Relaxed structures: In0.875Ga0.125As0.4375P0.5625/In0.3125Al0.6875As0.875P0.125 on InP(001)

Each layer is strained to the substrate's lattice, and an alloy is one quasirandom cell.

A superlattice of the two layers (Al15As32Ga2In31P16), relaxed in r2SCAN:
96
Lattice="8.3226 0 0 0 8.3226 0 0 0 34.7838" pbc="T T T"
In 4.222 0.034 0.735
In 8.264 8.301 0.706
In 4.18 4.134 0.848
In 8.304 4.186 0.813
As 2.077 0.017 2.207
P 6.247 0.006 2.249
P 2.086 4.158 2.281
P 6.236 4.162 2.319
In 6.187 6.273 3.737
In 2.093 2.099 3.768
In 6.229 2.057 3.752
In 2.143 6.239 3.757
As 8.316 6.239 5.219
As 0 2.084 5.292
P 4.176 6.341 5.296
As 4.159 1.982 5.361
In 4.182 4.232 6.737
Ga 4.187 8.242 6.738
In 8.3 4.191 6.804
In 8.302 8.293 6.795
P 6.124 8.298 8.127
P 6.221 4.175 8.226
As 2.192 8.204 8.217
As 2.1 4.273 8.317
In 6.172 2.055 9.609
In 2.14 2.049 9.692
Ga 2.101 6.266 9.739
In 6.223 6.26 9.658
P 0.082 6.263 11.039
As 8.296 2.065 11.14
P 4.08 6.25 11.066
P 4.182 2.074 11.168
In 0.017 4.238 12.605
In 4.147 4.193 12.557
In 8.297 8.248 12.626
In 4.181 8.292 12.575
P 6.215 4.206 14.023
P 2.111 4.2 14.069
As 2.099 8.294 14.136
P 6.218 8.282 14.087
In 6.204 2.105 15.466
In 2.116 2.149 15.554
In 6.168 6.219 15.572
In 2.159 6.182 15.662
As 8.296 2.189 17.011
As 4.186 2.089 17.149
As 8.29 6.141 17.076
P 4.201 6.229 17.207
In 8.295 0.026 18.466
Al 8.293 4.141 18.457
Al 4.192 4.19 18.481
Al 4.188 8.288 18.464
As 2.061 4.172 19.75
As 6.262 4.072 19.853
As 2.176 8.309 19.851
As 6.143 0.088 19.955
In 2.071 2.107 21.348
Al 6.244 2.111 21.346
In 2.02 6.214 21.387
In 6.29 6.211 21.378
As 8.218 2.071 22.839
As 4.261 2.189 22.775
As 4.16 6.146 22.858
P 8.309 6.25 22.937
In 4.211 0.023 24.247
Al 4.178 4.15 24.216
Al 8.301 4.19 24.174
Al 8.264 8.292 24.218
As 2.081 4.153 25.524
As 1.972 0.001 25.629
As 6.241 4.167 25.553
P 6.352 8.316 25.652
Al 2.075 2.104 26.911
Al 6.256 2.061 26.88
Al 2.082 6.213 26.924
Al 6.25 6.26 26.893
As 4.173 2.067 28.249
As 8.317 2.186 28.206
As 8.308 6.139 28.231
As 4.185 6.253 28.275
Al 8.302 4.148 29.65
Al 4.186 4.151 29.617
Al 4.181 0.009 29.654
In 8.306 0.014 29.655
As 2.085 4.169 30.926
As 6.24 4.07 31.013
As 2.18 8.311 31.048
As 6.146 0.088 31.133
In 2.091 2.115 32.537
Al 6.231 2.118 32.517
In 2.056 6.205 32.571
In 6.263 6.202 32.553
As 4.272 2.129 33.975
As 8.215 2.114 33.967
As 4.168 6.204 34.082
P 8.313 6.212 34.051
